Relaxed structures: P42/nmc ZrO2(100) on F-43m BP(110)

3 cells of ZrO2(100) on 4 of BP(110), with [011] along [1-10]; the film is strained by +2.8% and +0.5% in the plane and −1.3% along its normal. The learned potential PET-MAD placed the film on the substrate, for up to three pairs of terminations. DFT then relaxed up to 6 Å on each side of the interface, with the rest of the substrate held and the rest of the film rigid, and the same atoms of each slab alone.

The interface (56 B, 66 O, 56 P and 33 Zr atoms), relaxed in r2SCAN+rVV10:
211
Lattice="6.4021 0 0 0 9.0539 0 0 0 56" pbc="T T F"
P 0.001 1.087 7.315
P 3.201 1.087 7.315
P 0.001 5.614 7.315
P 3.201 5.614 7.315
B 1.602 2.029 7.786
B 4.803 2.029 7.786
B 1.602 6.556 7.786
B 4.803 6.556 7.786
B 0 0.004 9.034
B 3.201 0.004 9.034
B 0 4.531 9.034
B 3.201 4.531 9.034
P 1.601 3.427 9.056
P 4.802 3.427 9.056
P 1.601 7.954 9.056
P 4.802 7.954 9.056
P 0.001 1.128 10.654
P 3.202 1.128 10.654
B 1.602 2.262 10.667
B 4.803 2.262 10.667
P 0.001 5.655 10.654
P 3.202 5.655 10.654
B 1.602 6.789 10.667
B 4.803 6.789 10.667
B 0 0 12.26
B 3.201 0 12.26
P 1.601 3.395 12.26
P 4.802 3.395 12.26
B 0 4.527 12.26
B 3.201 4.527 12.26
P 1.601 7.922 12.26
P 4.802 7.922 12.26
P 0 1.132 13.861
P 3.201 1.132 13.861
B 1.601 2.264 13.861
B 4.802 2.264 13.861
P 0 5.659 13.861
P 3.201 5.659 13.861
B 1.601 6.79 13.861
B 4.802 6.79 13.861
B 0 0 15.461
B 3.201 0 15.461
P 1.601 3.395 15.461
P 4.802 3.395 15.461
B 0 4.527 15.461
B 3.201 4.527 15.461
P 1.601 7.922 15.461
P 4.802 7.922 15.461
P 0 1.132 17.062
P 3.201 1.132 17.062
B 1.601 2.264 17.062
B 4.802 2.264 17.062
P 0 5.659 17.062
P 3.201 5.659 17.062
B 1.601 6.79 17.062
B 4.802 6.79 17.062
B 0 0 18.662
B 3.201 0 18.662
P 1.601 3.395 18.662
P 4.802 3.395 18.662
B 0 4.527 18.662
B 3.201 4.527 18.662
P 1.601 7.922 18.662
P 4.802 7.922 18.662
P 0 1.132 20.263
P 3.201 1.132 20.263
B 1.601 2.264 20.263
B 4.802 2.264 20.263
P 0 5.659 20.263
P 3.201 5.659 20.263
B 1.601 6.79 20.263
B 4.802 6.79 20.263
B 0 0 21.863
B 3.201 0 21.863
P 1.601 3.395 21.863
P 4.802 3.395 21.863
B 0 4.527 21.863
B 3.201 4.527 21.863
P 1.601 7.922 21.863
P 4.802 7.922 21.863
P 0.001 1.139 23.464
P 3.197 1.135 23.464
B 1.599 2.268 23.468
B 4.799 2.268 23.472
P 3.198 5.666 23.461
P 6.401 5.657 23.469
B 1.595 6.793 23.471
B 4.803 6.792 23.459
B 6.401 0.002 25.057
P 1.595 3.4 25.076
P 4.799 3.409 25.077
B 3.194 4.528 25.051
B 6.401 4.531 25.072
P 1.592 7.917 25.091
P 4.805 7.924 25.058
B 3.198 9.041 25.053
P 3.207 1.173 26.642
B 4.812 6.782 26.633
P 6.387 1.19 26.668
B 1.614 2.27 26.684
B 4.785 2.286 26.681
P 6.387 5.622 26.7
P 3.208 5.702 26.656
B 1.571 6.756 26.694
B 3.24 4.311 27.922
B 6.358 8.831 27.908
B 3.199 8.858 27.926
P 1.655 3.377 28.347
P 4.765 7.849 28.343
P 4.78 3.307 28.403
B 6.393 4.507 28.363
P 1.581 7.949 28.373
O 6.36 5.298 29.508
O 3.208 0.844 30.759
Zr 3.032 2.992 30.872
O 3.71 5.046 30.944
O 5.652 8.443 30.89
O 1.079 2.209 31.028
Zr 5.586 6.29 30.984
Zr 1.197 0.043 31.216
O 1.242 6.933 31.394
Zr 4.367 0.19 32.375
O 4.436 2.503 32.389
O 6.162 5.065 32.564
Zr 2.556 5.963 32.572
O 2.163 3.87 32.653
O 4.329 7.053 32.651
O 6.387 0.792 32.849
Zr 0.258 2.946 32.786
O 2.321 8.706 32.832
O 1.538 6.523 34.347
O 3.96 0.779 34.38
O 1.548 2.087 34.412
Zr 3.512 2.95 34.417
O 3.716 5.078 34.4
Zr 5.599 5.976 34.422
O 5.73 3.515 34.518
Zr 1.183 8.985 34.518
O 5.859 7.992 34.642
O 0.029 0.882 36.203
O 4.311 2.387 36.202
Zr 0.288 2.961 36.202
O 2.163 3.9 36.203
O 0.043 5.405 36.202
Zr 2.422 5.979 36.202
O 4.297 6.918 36.203
O 2.177 8.423 36.202
Zr 4.556 8.996 36.202
O 3.706 0.54 37.977
O 1.583 2.042 37.977
Zr 3.458 2.979 37.977
O 5.84 3.558 37.977
O 3.717 5.059 37.977
Zr 5.592 5.997 37.977
O 1.572 6.576 37.977
O 5.851 8.078 37.977
Zr 1.324 9.015 37.977
O 0.029 0.882 39.751
O 4.311 2.387 39.75
Zr 0.288 2.961 39.75
O 2.163 3.9 39.751
O 0.043 5.405 39.75
Zr 2.422 5.979 39.75
O 4.297 6.918 39.751
O 2.177 8.423 39.75
Zr 4.556 8.996 39.75
O 3.706 0.54 41.525
O 1.583 2.042 41.525
Zr 3.458 2.979 41.525
O 5.84 3.558 41.525
O 3.717 5.059 41.525
Zr 5.592 5.997 41.525
O 1.572 6.576 41.525
O 5.851 8.078 41.525
Zr 1.324 9.015 41.525
O 0.029 0.882 43.3
O 4.311 2.387 43.299
Zr 0.288 2.961 43.299
O 2.163 3.9 43.3
O 0.043 5.405 43.299
Zr 2.422 5.979 43.299
O 4.297 6.918 43.3
O 2.177 8.423 43.299
Zr 4.556 8.996 43.299
O 1.608 2.023 44.942
O 3.742 5.041 44.942
O 5.876 8.059 44.942
Zr 3.404 3.011 44.96
Zr 5.538 6.029 44.96
Zr 1.27 9.047 44.96
O 3.731 0.544 45.11
O 5.865 3.562 45.11
O 1.597 6.58 45.11
O 6.245 1.016 46.885
O 4.155 2.501 46.859
O 1.976 4.033 46.885
O 6.289 5.519 46.859
O 4.111 7.051 46.885
O 2.021 8.537 46.859
Zr 4.209 0.193 47.141
Zr 6.343 3.211 47.141
Zr 2.075 6.229 47.141
Zr 0.96 0.223 48.38
Zr 3.094 3.241 48.38
Zr 5.228 6.259 48.38
O 3.125 0.967 48.66
O 1.128 2.37 48.699
O 5.259 3.985 48.66
O 3.262 5.388 48.699
O 0.991 7.003 48.66
O 5.396 8.406 48.699

The strained slab of P42/nmc ZrO2(100) alone (66 O and 33 Zr atoms), relaxed in r2SCAN+rVV10:
99
Lattice="6.4021 0 0 0 9.0539 0 0 0 32" pbc="T T F"
O 3.099 1.021 7.109
O 1.102 2.43 7.07
O 5.233 4.038 7.109
O 3.236 5.447 7.07
O 0.964 7.057 7.109
O 5.371 8.465 7.07
Zr 0.948 0.276 7.379
Zr 3.082 3.293 7.379
Zr 5.215 6.311 7.379
Zr 4.194 0.244 8.622
Zr 6.328 3.262 8.622
Zr 2.06 6.28 8.622
O 6.243 1.057 8.886
O 4.152 2.538 8.89
O 1.975 4.075 8.886
O 6.287 5.556 8.89
O 4.109 7.093 8.886
O 2.019 8.574 8.89
O 3.7 0.601 10.643
O 5.834 3.619 10.643
O 1.566 6.637 10.643
Zr 1.248 0.053 10.784
O 1.582 2.084 10.807
Zr 3.381 3.071 10.784
O 3.716 5.102 10.807
Zr 5.516 6.089 10.784
O 5.85 8.12 10.807
O 0.007 0.937 12.452
O 4.289 2.443 12.451
Zr 0.266 3.016 12.451
O 2.141 3.955 12.452
O 0.021 5.461 12.451
Zr 2.4 6.034 12.451
O 4.275 6.973 12.452
O 2.155 8.479 12.451
Zr 4.534 9.052 12.451
Zr 1.302 0.017 14.225
O 3.684 0.596 14.226
O 1.56 2.097 14.226
Zr 3.436 3.034 14.225
O 5.818 3.614 14.226
O 3.694 5.115 14.226
Zr 5.57 6.053 14.225
O 1.55 6.632 14.226
O 5.828 8.133 14.226
O 0.007 0.937 16
O 4.289 2.443 15.999
Zr 0.266 3.016 15.999
O 2.141 3.955 16
O 0.021 5.461 15.999
Zr 2.4 6.034 15.999
O 4.275 6.973 16
O 2.155 8.479 15.999
Zr 4.534 9.052 15.999
Zr 1.302 0.017 17.774
O 3.684 0.596 17.774
O 1.56 2.097 17.774
Zr 3.436 3.034 17.774
O 5.818 3.614 17.774
O 3.694 5.115 17.774
Zr 5.57 6.053 17.774
O 1.55 6.632 17.774
O 5.828 8.133 17.774
O 0.007 0.937 19.549
O 4.289 2.443 19.547
Zr 0.266 3.016 19.548
O 2.141 3.955 19.549
O 0.021 5.461 19.547
Zr 2.4 6.034 19.548
O 4.275 6.973 19.549
O 2.155 8.479 19.547
Zr 4.534 9.052 19.548
Zr 1.248 0.049 21.209
O 1.586 2.079 21.191
Zr 3.382 3.067 21.209
O 3.72 5.097 21.191
Zr 5.516 6.085 21.209
O 5.854 8.115 21.191
O 3.709 0.6 21.359
O 5.843 3.618 21.359
O 1.575 6.636 21.359
O 6.222 1.071 23.134
O 4.133 2.556 23.108
O 1.954 4.089 23.134
O 6.267 5.574 23.108
O 4.088 7.107 23.134
O 1.999 8.592 23.108
Zr 4.187 0.248 23.39
Zr 6.321 3.266 23.39
Zr 2.053 6.284 23.39
Zr 0.937 0.279 24.629
Zr 3.071 3.297 24.629
Zr 5.205 6.315 24.629
O 3.103 1.023 24.909
O 1.106 2.425 24.948
O 5.237 4.041 24.909
O 3.24 5.443 24.948
O 0.969 7.059 24.909
O 5.374 8.461 24.948
